Relaxed point defects in Er2CoSbI2 (P3m1)

Each is one defect in a periodic cell, named by the atoms that it adds and removes. Nearby atoms may have rearranged, and its site needn't be the most stable one. Unless it was free, the lattice is the bulk crystal's, which may come from another functional.

One I vacancy (Co12Er24I23Sb12, net moment 1 μB), relaxed in r2SCAN+rVV10:
71
Lattice="0 0 10.5855 13.102 7.5644 0 -13.102 7.5644 0" pbc="T T T"
I -6.55 3.782 1.744
I 6.55 3.782 1.744
I -4.367 7.564 1.744
I 0 7.565 1.744
I 4.367 7.564 1.744
I -2.162 3.742 1.752
I 2.162 3.742 1.752
I -8.78 7.566 1.752
I 8.78 7.566 1.752
I -2.16 11.385 1.752
I 2.16 11.385 1.752
Er -4.366 2.52 3.56
Er 0 2.455 3.569
Er 4.366 2.52 3.56
Er -10.976 6.337 3.569
Er -6.559 6.306 3.553
Er -2.182 6.295 3.553
Er 2.182 6.295 3.553
Er 6.559 6.306 3.553
Er 10.976 6.337 3.569
Er -4.361 10.092 3.553
Er 0 10.088 3.56
Er 4.361 10.092 3.553
Co -6.56 3.787 4.627
Co -2.184 3.774 4.631
Co 2.184 3.774 4.631
Co 6.56 3.787 4.627
Co -8.742 7.569 4.631
Co -4.367 7.564 4.624
Co 0 7.554 4.627
Co 4.367 7.564 4.624
Co 8.742 7.569 4.631
Co -2.176 11.35 4.631
Co 2.176 11.35 4.631
Co 0 0 4.681
Sb -2.187 1.263 5.318
Sb 2.187 1.263 5.318
Sb -4.37 5.044 5.288
Sb 0 5.022 5.283
Sb 4.37 5.044 5.288
Sb -8.752 5.053 5.283
Sb 8.752 5.053 5.283
Sb -6.549 8.827 5.288
Sb -2.183 8.822 5.288
Sb 2.183 8.822 5.288
Sb 6.549 8.827 5.288
Sb 0 12.603 5.318
Er 0 0 7.146
Er -6.563 3.789 7.088
Er -2.19 3.786 7.098
Er 2.19 3.786 7.098
Er 6.563 3.789 7.088
Er -8.728 7.568 7.098
Er -4.367 7.564 7.088
Er 0 7.55 7.088
Er 4.367 7.564 7.088
Er 8.728 7.568 7.098
Er -2.184 11.339 7.098
Er 2.184 11.339 7.098
I -4.382 2.53 8.924
I 0 2.529 8.943
I 4.382 2.53 8.924
I -10.912 6.3 8.943
I -6.548 6.305 8.926
I -2.187 6.305 8.926
I 2.187 6.305 8.926
I 6.548 6.305 8.926
I 10.912 6.3 8.943
I -4.367 10.082 8.926
I 0 10.069 8.924
I 4.367 10.082 8.926
